Relaxed structures from a DFT study of Zr on Al's site at the antiphase boundary on (110) in AlAs (F-43m)

They can include metastable forms and reference structures, such as a clean host or a free molecule. Learned potentials proposed many of the starting structures, and made any amorphous part.

A guest at one site (Al107As108Zr, charge +1), relaxed in r2SCAN:
216
Lattice="0 11.3577 0 -12.0466 0 0 0 0 36.3408" pbc="T T T"
Zr -10.038 3.034 0.914
Al -5.981 3.027 0.905
Al -2.047 3.027 0.905
As -4.014 4.483 0.889
As -7.934 4.552 0.887
As -0.094 4.551 0.887
Al -10.038 8.733 0.905
Al -6.016 8.731 0.904
Al -2.013 8.731 0.904
As -8.029 10.149 0.89
As 0 10.149 0.89
As -4.015 10.157 0.889
Al -7.989 0.173 2.916
Al -4.015 0.208 2.899
Al -0.041 0.173 2.916
As -6.019 1.636 2.936
As -2.01 1.636 2.937
Al -8.017 5.934 2.94
Al -4.015 5.891 2.904
Al -0.012 5.934 2.94
As -10.038 7.325 2.932
As -6.007 7.331 2.937
As -2.022 7.33 2.937
As -10.038 1.557 3.059
As -8.024 4.484 4.897
As -4.015 4.482 4.893
As -0.005 4.484 4.897
As -8.02 10.144 4.912
As -0.009 10.144 4.912
As -4.015 10.168 4.898
Al -10.038 3.099 5.014
Al -6.017 3.074 4.954
Al -2.013 3.074 4.954
Al -2.021 8.75 4.962
Al -10.038 8.753 4.955
Al -6.008 8.75 4.963
As -10.038 1.542 6.934
As -6.021 1.545 6.91
As -2.008 1.545 6.91
As -10.038 7.22 6.909
As -6.019 7.217 6.914
As -2.012 7.216 6.914
Al -8.025 0.086 7.01
Al -4.015 0.086 7.007
Al -0.005 0.086 7.01
Al -8.029 5.764 7.011
Al -4.015 5.755 7.008
Al -0.001 5.764 7.011
Al -8.031 4.172 8.989
Al -4.015 4.169 8.987
Al 0.001 4.172 8.989
Al -8.03 9.85 8.986
Al -4.015 9.853 8.985
Al 0.001 9.85 8.986
As -10.038 2.716 9.091
As -6.024 2.714 9.074
As -2.006 2.714 9.074
As -10.038 8.393 9.071
As -6.021 8.393 9.073
As -2.008 8.393 9.073
Al -10.038 1.175 11.048
Al -6.023 1.177 11.039
Al -2.007 1.177 11.039
Al -10.038 6.858 11.038
Al -6.022 6.858 11.039
Al -2.008 6.858 11.039
As -8.03 5.456 11.081
As -4.015 5.454 11.08
As 0 5.456 11.081
As -8.03 11.131 11.082
As -4.015 11.132 11.08
As 0 11.131 11.082
As -10.038 2.623 13.038
As -6.023 2.622 13.033
As -2.007 2.622 13.033
As -10.038 8.301 13.034
As -6.022 8.301 13.035
As -2.008 8.301 13.035
Al -8.03 4.037 13.075
Al -4.015 4.037 13.074
Al 0 4.037 13.075
Al -8.03 9.714 13.076
Al -4.015 9.716 13.075
Al 0 9.714 13.076
Al -10.038 1.199 15.056
Al -6.023 1.199 15.054
Al -2.007 1.199 15.054
As -8.03 5.462 15.066
As -4.015 5.461 15.065
As 0 5.462 15.066
Al -10.038 6.878 15.054
Al -6.022 6.878 15.054
Al -2.008 6.878 15.054
As -8.031 11.141 15.066
As -4.015 11.141 15.066
As 0 11.141 15.066
As -10.038 2.621 17.064
As -6.023 2.621 17.063
As -2.007 2.621 17.063
Al -8.031 4.039 17.065
Al -4.015 4.039 17.065
Al 0 4.039 17.065
As -10.038 8.3 17.063
As -6.023 8.3 17.063
As -2.008 8.3 17.063
Al -8.031 9.718 17.065
Al -4.015 9.718 17.064
Al 0 9.718 17.065
Al -10.038 1.199 19.076
Al -6.023 1.199 19.075
Al -2.007 1.199 19.075
As -8.031 5.462 19.06
As -4.015 5.462 19.06
As 0 5.462 19.06
Al -10.038 6.878 19.075
Al -6.023 6.878 19.075
Al -2.008 6.878 19.075
As -8.031 11.141 19.06
As -4.015 11.141 19.06
As 0 11.141 19.06
As -10.038 2.623 21.091
As -6.023 2.622 21.091
As -2.007 2.622 21.091
Al -8.031 4.037 21.054
Al -4.015 4.037 21.054
Al 0 4.037 21.054
As -10.038 8.301 21.092
As -6.023 8.301 21.091
As -2.008 8.301 21.091
Al -8.03 9.716 21.054
Al -4.015 9.716 21.054
Al 0 9.716 21.054
As -8.03 5.455 23.044
As -4.015 5.454 23.045
As 0 5.455 23.044
As -8.031 11.134 23.045
As -4.015 11.134 23.045
As 0 11.134 23.045
Al -10.038 1.178 23.088
Al -6.023 1.179 23.09
Al -2.007 1.179 23.09
Al -10.038 6.857 23.09
Al -6.022 6.857 23.09
Al -2.008 6.857 23.09
As -10.038 2.716 25.048
As -6.023 2.716 25.053
As -2.007 2.716 25.053
Al -8.03 4.174 25.141
Al -4.015 4.173 25.142
Al 0.001 4.174 25.141
As -10.038 8.395 25.053
As -6.022 8.394 25.052
As -2.008 8.394 25.052
Al -8.03 9.851 25.141
Al -4.015 9.852 25.141
Al 0 9.851 25.141
Al -8.03 0.085 27.118
Al -4.015 0.085 27.119
Al 0 0.085 27.118
Al -8.03 5.766 27.117
Al -4.015 5.765 27.118
Al 0 5.766 27.117
As -10.038 1.542 27.207
As -6.023 1.543 27.214
As -2.007 1.543 27.214
As -10.038 7.223 27.215
As -6.022 7.223 27.214
As -2.008 7.223 27.214
Al -10.038 3.083 29.152
Al -6.023 3.079 29.167
Al -2.007 3.079 29.167
As -8.03 4.483 29.222
As -4.015 4.479 29.223
As 0 4.483 29.222
Al -10.038 8.758 29.169
Al -6.021 8.758 29.167
Al -2.009 8.758 29.167
As -8.03 10.16 29.224
As -4.015 10.163 29.225
As 0 10.16 29.224
Al -8.025 0.22 31.205
Al -4.015 0.223 31.207
Al -0.004 0.22 31.205
As -10.038 1.632 31.155
As -6.022 1.639 31.18
As -2.007 1.639 31.18
Al -8.028 5.901 31.203
Al -4.015 5.892 31.206
Al -0.001 5.901 31.203
As -10.038 7.314 31.181
As -6.018 7.312 31.176
As -2.011 7.312 31.176
Al -10.038 3.076 33.135
Al -6.017 3.054 33.192
Al -2.012 3.054 33.192
As -8.025 4.476 33.212
As -4.015 4.475 33.217
As -0.005 4.476 33.212
Al -10.038 8.734 33.19
Al -6.009 8.732 33.182
Al -2.02 8.732 33.183
As -8.022 10.14 33.201
As -0.007 10.14 33.201
As -4.015 10.162 33.213
As -10.038 1.565 35.111
Al -7.989 0.173 35.205
Al -4.015 0.206 35.219
Al -0.04 0.172 35.205
As -6.019 1.637 35.218
As -2.01 1.637 35.218
Al -8.017 5.933 35.176
Al -4.015 5.889 35.212
Al -0.012 5.932 35.176
As -10.038 7.326 35.222
As -6.007 7.332 35.216
As -2.022 7.332 35.216

A guest at one site (Al107As108Zr, charge +1), relaxed in r2SCAN:
216
Lattice="0 11.3577 0 -12.0466 0 0 0 0 36.3408" pbc="T T T"
Al -10.039 3.059 0.899
Al -6.023 3.059 0.9
Al -2.008 3.059 0.899
As -8.031 4.475 0.886
As -4.015 4.475 0.886
As 0 4.475 0.885
Al -10.039 8.738 0.9
Al -6.023 8.737 0.9
Al -2.008 8.738 0.9
As -8.031 10.154 0.886
As -4.016 10.154 0.886
As 0 10.154 0.886
Al -8.03 0.221 2.878
Al -4.015 0.221 2.879
Al 0 0.221 2.879
As -10.038 1.635 2.917
As -6.023 1.636 2.918
As -2.007 1.635 2.917
Al -8.031 5.9 2.879
Al -4.015 5.9 2.879
Al 0 5.9 2.877
As -10.038 7.314 2.918
As -6.023 7.314 2.918
As -2.007 7.314 2.918
Al -10.038 3.079 4.914
Al -6.023 3.08 4.915
Al -2.008 3.079 4.914
As -8.031 4.483 4.872
As -4.015 4.482 4.872
As 0.001 4.482 4.869
Al -10.038 8.759 4.914
Al -6.023 8.758 4.915
Al -2.007 8.759 4.915
As -8.03 10.161 4.87
As -4.015 10.161 4.87
As 0.001 10.161 4.871
As -10.038 1.541 6.877
As -6.022 1.543 6.879
As -2.007 1.541 6.877
As -10.038 7.223 6.88
As -6.023 7.221 6.879
As -2.007 7.223 6.88
Al -8.029 0.084 6.966
Al -4.016 0.084 6.966
Al 0.001 0.084 6.967
Al -8.031 5.765 6.967
Al -4.014 5.765 6.967
Al 0.001 5.767 6.961
Al -8.031 4.174 8.944
Al -4.013 4.174 8.944
Al 0.001 4.168 8.931
Al -12.045 9.853 8.947
Al -8.028 9.852 8.944
Al -4.016 9.852 8.944
As -10.037 2.714 9.038
As -6.022 2.719 9.039
As -2.007 2.714 9.038
As -10.037 8.395 9.042
As -6.022 8.392 9.042
As -2.007 8.395 9.042
Al -10.036 1.178 10.99
Al -6.022 1.188 10.993
Al -2.008 1.179 10.99
As -12.045 5.46 11.032
Al -10.032 6.86 10.993
Al -6.022 6.855 10.993
Al -2.012 6.86 10.993
As -8.025 11.139 11.049
As -4.018 11.139 11.048
As -8.03 5.452 11.053
As -4.014 5.452 11.053
As -12.045 11.136 11.054
As -10.031 2.621 13.008
As -6.021 2.623 13.012
As -2.012 2.621 13.008
Al -12.045 4.021 12.991
Al -8.024 4.043 13.039
Al -4.019 4.043 13.039
As -10.029 8.316 12.996
As -6.021 8.292 13.006
As -2.014 8.316 12.996
Al -12.045 9.721 13.038
Al -8.015 9.721 13.028
Al -4.028 9.721 13.028
As -12.044 5.545 14.949
Al -10.02 1.164 14.989
Al -6.021 1.209 15.025
Al -2.022 1.164 14.99
As -8.025 5.464 15.048
As -4.016 5.464 15.048
Al -9.993 6.929 15.019
Al -6.021 6.892 15.032
Al -2.049 6.929 15.019
As -8.012 11.124 15.044
As -4.03 11.125 15.044
As -12.044 11.134 15.052
As -9.929 2.536 17.059
As -2.111 2.538 17.059
As -6.02 2.612 17.059
Zr -12.043 4.041 17.059
Al -7.986 4.07 17.059
Al -4.055 4.071 17.059
As -10.034 8.309 17.059
As -6.021 8.296 17.059
As -2.008 8.309 17.059
Al -12.044 9.726 17.059
Al -8.021 9.726 17.059
Al -4.022 9.726 17.059
Al -10.02 1.164 19.129
Al -6.021 1.209 19.093
Al -2.022 1.164 19.129
As -8.026 5.464 19.071
As -4.017 5.463 19.071
Al -9.993 6.929 19.099
Al -6.021 6.892 19.086
Al -2.05 6.93 19.099
As -12.044 11.134 19.067
As -8.012 11.124 19.074
As -4.03 11.125 19.074
As -12.045 5.544 19.169
As -10.031 2.621 21.11
As -6.022 2.623 21.106
As -2.012 2.621 21.11
Al -12.045 4.021 21.127
Al -8.024 4.043 21.079
Al -4.019 4.043 21.079
As -10.029 8.316 21.122
As -6.021 8.292 21.112
As -2.014 8.316 21.122
Al -12.045 9.721 21.08
Al -8.015 9.721 21.09
Al -4.028 9.721 21.09
Al -10.036 1.178 23.128
Al -6.022 1.188 23.125
Al -2.008 1.179 23.128
As -12.045 5.46 23.086
As -8.03 5.452 23.065
As -4.014 5.452 23.065
Al -10.032 6.86 23.125
Al -6.022 6.855 23.125
Al -2.012 6.86 23.126
As -8.026 11.139 23.07
As -4.018 11.139 23.07
As 0.001 11.136 23.064
As -10.038 2.714 25.08
As -6.022 2.718 25.079
As -2.007 2.714 25.08
As -10.037 8.395 25.077
As -6.022 8.391 25.076
As -2.007 8.395 25.077
Al -8.031 4.174 25.175
Al -4.014 4.174 25.175
Al 0.001 4.168 25.186
Al -8.028 9.852 25.174
Al -4.017 9.852 25.174
Al 0.001 9.853 25.172
Al -8.029 0.084 27.152
Al -4.016 0.084 27.152
Al 0.001 0.084 27.151
As -10.038 1.541 27.241
As -6.023 1.543 27.239
As -2.007 1.541 27.241
Al -8.031 5.765 27.151
Al -4.015 5.765 27.151
Al 0.001 5.767 27.157
As -10.038 7.223 27.239
As -6.023 7.221 27.239
As -2.008 7.223 27.239
Al -10.038 3.079 29.204
Al -6.023 3.08 29.203
Al -2.008 3.079 29.204
As -8.031 4.483 29.246
As -4.015 4.482 29.246
As 0 4.482 29.249
Al -10.038 8.759 29.204
Al -6.023 8.758 29.204
Al -2.008 8.759 29.204
As -8.03 10.161 29.248
As -4.016 10.161 29.248
As 0 10.161 29.247
Al -8.031 0.221 31.24
Al -4.016 0.221 31.24
Al 0 0.221 31.239
As -10.039 1.635 31.201
As -6.023 1.636 31.201
As -2.008 1.635 31.201
Al -8.031 5.9 31.239
Al -4.015 5.9 31.239
Al 0 5.9 31.241
As -10.039 7.314 31.201
As -6.023 7.314 31.201
As -2.008 7.314 31.201
Al -10.039 3.059 33.219
Al -6.023 3.059 33.219
Al -2.008 3.059 33.219
As -8.031 4.475 33.232
As -4.015 4.475 33.232
As 0 4.475 33.233
Al -10.039 8.738 33.219
Al -6.023 8.737 33.219
Al -2.008 8.738 33.219
As -8.031 10.153 33.232
As -4.016 10.153 33.232
As 0 10.153 33.232
Al -8.031 0.219 35.23
Al -4.016 0.219 35.229
Al 0 0.219 35.23
As -10.039 1.637 35.23
As -6.023 1.637 35.23
As -2.008 1.637 35.23
Al -8.031 5.898 35.23
Al -4.015 5.898 35.23
Al 0 5.898 35.229
As -10.039 7.316 35.23
As -6.023 7.316 35.23
As -2.008 7.316 35.23
